Relaxed structures from a DFT study of the Ni adatom on Al-terminated D513 Ni2Al3(10-10)

They can include metastable forms and reference structures, such as a clean host or a free molecule. Learned potentials proposed many of the starting structures, and made any amorphous part.

A slab (Al64Ni41), relaxed in r2SCAN with the first 40 atoms held:
105
Lattice="8.012 -9.7328 0 8.012 9.7328 0 0 0 23" pbc="T T F"
Ni 6.009 -5.578 6.5
Ni 10.015 -5.578 6.5
Al 6.009 -3.155 6.5
Al 10.015 -3.155 6.5
Ni 2.003 -0.711 6.5
Ni 6.009 -0.711 6.5
Ni 10.015 -0.711 6.5
Ni 14.021 -0.711 6.5
Al 2.003 1.711 6.5
Al 6.009 1.711 6.5
Al 10.015 1.711 6.5
Al 14.021 1.711 6.5
Ni 6.009 4.155 6.5
Ni 10.015 4.155 6.5
Al 6.009 6.578 6.5
Al 10.015 6.578 6.5
Al 4.006 -4.866 7.656
Al 8.012 -4.866 7.656
Al 0 0 7.656
Al 4.006 0 7.656
Al 8.012 0 7.656
Al 12.018 0 7.656
Al 4.006 4.866 7.656
Al 8.012 4.866 7.656
Al 6.009 -6.578 8.813
Al 10.015 -6.578 8.813
Ni 6.009 -4.155 8.813
Ni 10.015 -4.155 8.813
Al 2.003 -1.711 8.813
Al 6.009 -1.711 8.813
Al 10.015 -1.711 8.813
Al 14.021 -1.711 8.813
Ni 2.003 0.711 8.813
Ni 6.009 0.711 8.813
Ni 10.015 0.711 8.813
Ni 14.021 0.711 8.813
Al 6.009 3.155 8.813
Al 10.015 3.155 8.813
Ni 6.009 5.577 8.813
Ni 10.015 5.577 8.813
Al 8.011 -8.036 9.95
Al 8.014 -3.173 9.938
Al 12.018 -3.16 9.943
Ni 8.014 -0.718 9.95
Ni 12.018 -0.714 9.944
Al 4.006 1.696 9.917
Al 8.013 1.697 9.95
Al 12.018 1.699 9.948
Ni 4.006 4.16 9.94
Al 8.01 6.56 9.938
Ni 8.01 9.015 9.95
Ni 8.012 -5.587 9.953
Al 4.006 -3.157 9.975
Ni 4.006 -0.715 9.969
Ni 8.012 4.146 9.953
Ni 12.018 4.153 9.953
Al 6.011 -4.867 11.135
Al 10.012 -4.855 11.135
Al 1.997 0 11.135
Al 6.015 -0.001 11.135
Al 10.015 0.009 11.132
Al 14.021 0.009 11.133
Al 6.012 4.878 11.135
Al 10.013 4.865 11.135
Al 4.006 3.179 12.126
Al 8.012 -6.595 12.217
Al 8.025 -1.735 12.195
Al 12.018 -1.714 12.206
Al 8.012 3.138 12.217
Al 12.018 3.139 12.211
Al 7.998 7.998 12.195
Ni 8.012 -9.018 12.316
Ni 4.006 -4.151 12.307
Ni 8.024 -4.156 12.299
Ni 12.018 -4.122 12.285
Al 4.006 -1.714 12.3
Ni 4.006 0.734 12.254
Ni 8.012 0.714 12.316
Ni 12.018 0.72 12.296
Ni 8 5.577 12.299
Al 6.02 -3.14 13.423
Al 10.019 -3.119 13.43
Ni 2.005 -0.73 13.435
Ni 6.007 -0.73 13.435
Ni 10.016 -0.692 13.448
Ni 14.02 -0.692 13.448
Al 10.019 1.737 13.425
Al 14.017 1.737 13.424
Al 6.005 6.614 13.431
Al 10.004 6.593 13.423
Ni 6.012 -5.567 13.453
Ni 10.037 -5.572 13.481
Al 1.932 1.705 13.472
Al 6.08 1.705 13.472
Ni 5.987 4.161 13.481
Ni 10.012 4.166 13.453
Ni 4.006 2.452 14.296
Al 8.011 -5.154 14.51
Al 8.006 -0.391 14.519
Al 12.018 -0.319 14.515
Al 4.006 -0.01 14.522
Al 12.018 4.527 14.515
Al 8.013 4.579 14.51
Al 8.018 9.342 14.519
Al 4.006 4.775 14.56

A slab (Al64Ni41), relaxed in r2SCAN with the first 40 atoms held:
105
Lattice="8.012 -9.7328 0 8.012 9.7328 0 0 0 23" pbc="T T F"
Ni 6.009 -5.578 6.5
Ni 10.015 -5.578 6.5
Al 6.009 -3.155 6.5
Al 10.015 -3.155 6.5
Ni 2.003 -0.711 6.5
Ni 6.009 -0.711 6.5
Ni 10.015 -0.711 6.5
Ni 14.021 -0.711 6.5
Al 2.003 1.711 6.5
Al 6.009 1.711 6.5
Al 10.015 1.711 6.5
Al 14.021 1.711 6.5
Ni 6.009 4.155 6.5
Ni 10.015 4.155 6.5
Al 6.009 6.578 6.5
Al 10.015 6.578 6.5
Al 4.006 -4.866 7.656
Al 8.012 -4.866 7.656
Al 0 0 7.656
Al 4.006 0 7.656
Al 8.012 0 7.656
Al 12.018 0 7.656
Al 4.006 4.866 7.656
Al 8.012 4.866 7.656
Al 6.009 -6.578 8.813
Al 10.015 -6.578 8.813
Ni 6.009 -4.155 8.813
Ni 10.015 -4.155 8.813
Al 2.003 -1.711 8.813
Al 6.009 -1.711 8.813
Al 10.015 -1.711 8.813
Al 14.021 -1.711 8.813
Ni 2.003 0.711 8.813
Ni 6.009 0.711 8.813
Ni 10.015 0.711 8.813
Ni 14.021 0.711 8.813
Al 6.009 3.155 8.813
Al 10.015 3.155 8.813
Ni 6.009 5.577 8.813
Ni 10.015 5.577 8.813
Al 8.019 -8.042 9.895
Ni 8.006 -5.563 9.924
Al 3.999 1.69 9.895
Ni 4.012 4.17 9.924
Al 8.019 -3.164 9.984
Al 12.011 -3.164 9.984
Al 4.008 -3.149 9.992
Ni 4.02 -0.728 9.958
Ni 8.017 -0.718 9.954
Ni 12.013 -0.718 9.954
Al 8.013 1.703 9.955
Al 12.017 1.704 9.955
Ni 8.009 4.16 9.956
Ni 12.021 4.16 9.956
Al 8.01 6.583 9.992
Ni 7.998 9.005 9.958
Al 10.015 -4.851 11.136
Al 2.003 -0.13 11.094
Al 6.032 -0.024 11.135
Al 10.015 0 11.143
Al 13.998 -0.024 11.135
Al 10.015 4.87 11.146
Al 6.011 -4.819 11.151
Al 6.007 4.914 11.151
Al 7.943 -6.549 12.074
Al 4.075 3.183 12.074
Ni 7.989 -9 12.181
Al 8.011 -1.72 12.244
Al 12.019 -1.72 12.244
Ni 4.029 0.733 12.181
Al 8.004 3.162 12.219
Al 12.026 3.162 12.22
Ni 4.014 -4.132 12.317
Ni 8.021 0.732 12.3
Ni 12.009 0.733 12.3
Ni 8.004 5.601 12.317
Ni 8.025 -4.149 12.372
Ni 12.005 -4.149 12.372
Al 4.022 -1.688 12.381
Al 7.996 8.045 12.381
Al 2.003 1.77 12.971
Ni 10.015 -5.624 13.407
Al 10.015 -3.132 13.426
Ni 2.003 -0.637 13.434
Al 6.047 1.746 13.425
Al 13.983 1.746 13.425
Al 10.015 1.758 13.432
Al 10.015 6.615 13.442
Ni 6.111 -5.589 13.485
Al 6.046 -3.125 13.476
Ni 10.015 -0.674 13.468
Ni 5.943 -0.641 13.483
Ni 14.087 -0.641 13.483
Ni 5.907 4.144 13.484
Ni 10.015 4.192 13.47
Al 5.972 6.608 13.476
Al 7.979 -0.312 14.522
Al 12.051 -0.312 14.522
Al 7.956 4.561 14.516
Al 12.074 4.561 14.516
Al 8.113 -9.427 14.58
Al 3.905 0.305 14.58
Al 8.112 -6.474 14.685
Al 3.906 3.258 14.685
Ni 2.003 1.753 15.22

A slab (Al64Ni41), relaxed in r2SCAN with the first 40 atoms held:
105
Lattice="8.012 -9.7328 0 8.012 9.7328 0 0 0 23" pbc="T T F"
Ni 6.009 -5.578 6.5
Ni 10.015 -5.578 6.5
Al 6.009 -3.155 6.5
Al 10.015 -3.155 6.5
Ni 2.003 -0.711 6.5
Ni 6.009 -0.711 6.5
Ni 10.015 -0.711 6.5
Ni 14.021 -0.711 6.5
Al 2.003 1.711 6.5
Al 6.009 1.711 6.5
Al 10.015 1.711 6.5
Al 14.021 1.711 6.5
Ni 6.009 4.155 6.5
Ni 10.015 4.155 6.5
Al 6.009 6.578 6.5
Al 10.015 6.578 6.5
Al 4.006 -4.866 7.656
Al 8.012 -4.866 7.656
Al 0 0 7.656
Al 4.006 0 7.656
Al 8.012 0 7.656
Al 12.018 0 7.656
Al 4.006 4.866 7.656
Al 8.012 4.866 7.656
Al 6.009 -6.578 8.813
Al 10.015 -6.578 8.813
Ni 6.009 -4.155 8.813
Ni 10.015 -4.155 8.813
Al 2.003 -1.711 8.813
Al 6.009 -1.711 8.813
Al 10.015 -1.711 8.813
Al 14.021 -1.711 8.813
Ni 2.003 0.711 8.813
Ni 6.009 0.711 8.813
Ni 10.015 0.711 8.813
Ni 14.021 0.711 8.813
Al 6.009 3.155 8.813
Al 10.015 3.155 8.813
Ni 6.009 5.577 8.813
Ni 10.015 5.577 8.813
Al 8.011 -8.034 9.948
Ni 8.009 -5.583 9.949
Al 4.005 -3.167 9.947
Al 8.013 -3.167 9.947
Ni 4.008 -0.717 9.944
Ni 8.01 -0.717 9.944
Al 4.005 1.7 9.946
Al 8.013 1.7 9.946
Al 12.019 1.699 9.948
Ni 12.021 4.149 9.949
Ni 4.004 4.151 9.948
Ni 8.014 4.151 9.948
Al 12.018 -3.162 9.96
Ni 12.019 -0.716 9.955
Al 8.012 6.571 9.961
Ni 8.011 9.017 9.955
Al 10.011 -4.864 11.133
Al 6.009 -4.848 11.131
Al 2.004 0.001 11.125
Al 6.009 0.007 11.132
Al 10.014 0.001 11.125
Al 14.021 0.017 11.146
Al 6.009 4.863 11.13
Al 10.019 4.868 11.133
Al 7.988 -6.59 12.213
Al 4.008 -1.72 12.207
Al 8.011 -1.72 12.207
Al 12.023 -1.711 12.25
Al 4.006 3.144 12.21
Al 8.012 3.144 12.21
Al 12.042 3.143 12.214
Ni 8.018 -9.007 12.286
Ni 4.007 -4.141 12.296
Ni 8.011 -4.141 12.295
Ni 12.014 -4.147 12.296
Ni 4.003 0.723 12.292
Ni 8.015 0.724 12.293
Ni 12.012 0.726 12.287
Ni 8.016 5.586 12.296
Al 8.006 8.021 12.25
Ni 10.016 -5.551 13.449
Al 6.009 -3.109 13.421
Al 10.009 -3.119 13.414
Ni 2.001 -0.685 13.433
Ni 6.009 -0.684 13.45
Ni 10.017 -0.686 13.433
Ni 14.021 -0.739 13.428
Al 6.009 1.742 13.416
Al 1.998 1.751 13.403
Al 10.02 1.751 13.403
Ni 6.009 4.168 13.449
Ni 10.014 4.182 13.449
Al 6.009 6.587 13.395
Al 10.021 6.614 13.414
Ni 6.009 -5.525 13.45
Al 14.021 1.772 13.546
Al 8.015 -5.187 14.515
Al 3.998 -0.321 14.509
Al 8.02 -0.321 14.509
Al 4.006 4.549 14.512
Al 8.012 4.549 14.512
Al 12.015 4.545 14.515
Al 11.969 -0.201 14.573
Al 8.061 9.531 14.573
Ni 14.022 0.447 15.494

A slab (Al64Ni41), relaxed in r2SCAN with the first 40 atoms held:
105
Lattice="8.012 -9.7328 0 8.012 9.7328 0 0 0 23" pbc="T T F"
Ni 6.009 -5.578 6.5
Ni 10.015 -5.578 6.5
Al 6.009 -3.155 6.5
Al 10.015 -3.155 6.5
Ni 2.003 -0.711 6.5
Ni 6.009 -0.711 6.5
Ni 10.015 -0.711 6.5
Ni 14.021 -0.711 6.5
Al 2.003 1.711 6.5
Al 6.009 1.711 6.5
Al 10.015 1.711 6.5
Al 14.021 1.711 6.5
Ni 6.009 4.155 6.5
Ni 10.015 4.155 6.5
Al 6.009 6.578 6.5
Al 10.015 6.578 6.5
Al 4.006 -4.866 7.656
Al 8.012 -4.866 7.656
Al 0 0 7.656
Al 4.006 0 7.656
Al 8.012 0 7.656
Al 12.018 0 7.656
Al 4.006 4.866 7.656
Al 8.012 4.866 7.656
Al 6.009 -6.578 8.813
Al 10.015 -6.578 8.813
Ni 6.009 -4.155 8.813
Ni 10.015 -4.155 8.813
Al 2.003 -1.711 8.813
Al 6.009 -1.711 8.813
Al 10.015 -1.711 8.813
Al 14.021 -1.711 8.813
Ni 2.003 0.711 8.813
Ni 6.009 0.711 8.813
Ni 10.015 0.711 8.813
Ni 14.021 0.711 8.813
Al 6.009 3.155 8.813
Al 10.015 3.155 8.813
Ni 6.009 5.577 8.813
Ni 10.015 5.577 8.813
Al 8.011 -8.036 9.94
Ni 8.007 -5.582 9.945
Al 4.006 1.697 9.94
Ni 4.011 4.151 9.945
Al 4.007 -3.166 9.952
Al 8.01 -3.167 9.958
Al 12.02 -3.167 9.958
Ni 4.005 -0.718 9.952
Ni 8.011 -0.718 9.95
Ni 12.019 -0.718 9.95
Al 8.012 1.699 9.95
Al 12.018 1.699 9.95
Ni 8.01 4.151 9.951
Ni 12.02 4.15 9.951
Al 8.011 6.567 9.952
Ni 8.013 9.015 9.952
Al 6.014 -4.853 11.136
Al 10.015 -4.832 11.096
Al 2.003 0.013 11.137
Al 6.008 0.005 11.135
Al 10.015 0.002 11.134
Al 14.022 0.005 11.135
Al 6.004 4.88 11.136
Al 10.015 4.868 11.134
Al 8.016 -6.589 12.187
Al 4.01 -1.721 12.228
Al 8.003 -1.719 12.218
Al 12.027 -1.719 12.218
Al 4.002 3.143 12.187
Al 8.002 3.146 12.215
Al 12.028 3.146 12.215
Al 8.008 8.012 12.228
Ni 8.018 -9.009 12.288
Ni 4.009 -4.143 12.296
Ni 8.013 -4.148 12.34
Ni 12.017 -4.148 12.34
Ni 4 0.724 12.288
Ni 8.01 0.726 12.297
Ni 12.02 0.726 12.297
Ni 8.009 5.589 12.296
Ni 10.015 -5.52 13.34
Al 6.016 -3.123 13.429
Al 10.015 -3.097 13.398
Ni 2.003 -0.706 13.445
Al 5.996 1.747 13.42
Al 14.034 1.747 13.42
Al 10.015 1.752 13.413
Al 6.002 6.609 13.429
Al 10.015 6.606 13.419
Ni 6.027 -5.558 13.451
Ni 6.004 -0.684 13.458
Ni 10.015 -0.677 13.454
Ni 14.026 -0.684 13.458
Al 2.003 1.721 13.508
Ni 5.991 4.175 13.451
Ni 10.015 4.18 13.453
Al 3.999 -0.259 14.516
Al 8.009 -0.302 14.513
Al 12.021 -0.302 14.513
Al 8.002 4.556 14.509
Al 12.028 4.556 14.509
Al 8.019 9.474 14.516
Al 8.029 -5.313 14.594
Al 3.989 4.42 14.594
Ni 10.015 -6.45 15.411

A slab (Al64Ni41), relaxed in r2SCAN with the first 40 atoms held:
105
Lattice="8.012 -9.7328 0 8.012 9.7328 0 0 0 23" pbc="T T F"
Ni 6.009 -5.578 6.5
Ni 10.015 -5.578 6.5
Al 6.009 -3.155 6.5
Al 10.015 -3.155 6.5
Ni 2.003 -0.711 6.5
Ni 6.009 -0.711 6.5
Ni 10.015 -0.711 6.5
Ni 14.021 -0.711 6.5
Al 2.003 1.711 6.5
Al 6.009 1.711 6.5
Al 10.015 1.711 6.5
Al 14.021 1.711 6.5
Ni 6.009 4.155 6.5
Ni 10.015 4.155 6.5
Al 6.009 6.578 6.5
Al 10.015 6.578 6.5
Al 4.006 -4.866 7.656
Al 8.012 -4.866 7.656
Al 0 0 7.656
Al 4.006 0 7.656
Al 8.012 0 7.656
Al 12.018 0 7.656
Al 4.006 4.866 7.656
Al 8.012 4.866 7.656
Al 6.009 -6.578 8.813
Al 10.015 -6.578 8.813
Ni 6.009 -4.155 8.813
Ni 10.015 -4.155 8.813
Al 2.003 -1.711 8.813
Al 6.009 -1.711 8.813
Al 10.015 -1.711 8.813
Al 14.021 -1.711 8.813
Ni 2.003 0.711 8.813
Ni 6.009 0.711 8.813
Ni 10.015 0.711 8.813
Ni 14.021 0.711 8.813
Al 6.009 3.155 8.813
Al 10.015 3.155 8.813
Ni 6.009 5.577 8.813
Ni 10.015 5.577 8.813
Al 8.007 -8.035 9.925
Ni 8.016 -5.576 9.94
Al 8.006 -3.164 9.948
Ni 8.002 -0.715 9.942
Al 12.021 1.693 9.916
Ni 4.006 4.155 9.949
Ni 12.015 4.161 9.931
Al 4.005 -3.163 9.976
Al 12.022 -3.155 9.976
Ni 4.007 -0.716 9.951
Ni 12.012 -0.721 9.963
Al 4.005 1.702 9.952
Al 8.012 1.703 9.95
Ni 8.016 4.156 9.955
Al 8.019 6.579 9.981
Ni 8.022 9.009 9.955
Al 6.007 -4.854 11.13
Al 10.017 -4.845 11.133
Al 14.025 -0.067 11.117
Al 2.015 -0.013 11.137
Al 6.004 0.005 11.137
Al 9.997 -0.014 11.121
Al 6.011 4.865 11.139
Al 10.019 4.888 11.151
Al 11.994 3.178 12.116
Ni 8.031 -9.003 12.223
Al 8.054 -6.568 12.173
Al 3.993 -1.716 12.237
Al 7.994 -1.722 12.213
Ni 12.005 0.731 12.228
Al 4.01 3.153 12.214
Al 8.027 3.153 12.219
Ni 4.005 -4.132 12.331
Ni 7.998 -4.142 12.298
Ni 12.017 -4.14 12.305
Al 12.001 -1.705 12.318
Ni 4.007 0.73 12.295
Ni 8.003 0.725 12.296
Ni 8.026 5.591 12.306
Al 8.017 8.033 12.331
Al 14.068 1.759 13.178
Ni 5.91 -5.578 13.43
Al 5.99 -3.124 13.437
Al 9.985 -3.123 13.433
Ni 10.019 -0.693 13.432
Ni 13.98 -0.691 13.434
Al 9.976 1.718 13.407
Al 2.011 1.762 13.428
Al 6.008 1.751 13.427
Al 6.01 6.601 13.423
Ni 10 -5.542 13.451
Ni 5.996 -0.678 13.46
Ni 1.94 -0.644 13.482
Ni 10.165 4.118 13.497
Ni 6.048 4.181 13.462
Al 10.043 6.605 13.46
Al 7.942 -5.23 14.501
Al 3.969 -0.292 14.517
Al 8.021 -0.344 14.514
Al 4.016 4.539 14.515
Al 8.113 4.568 14.508
Al 11.954 0.029 14.584
Al 15.913 0.029 14.579
Al 12.159 2.928 14.748
Ni 13.801 1.151 15.357
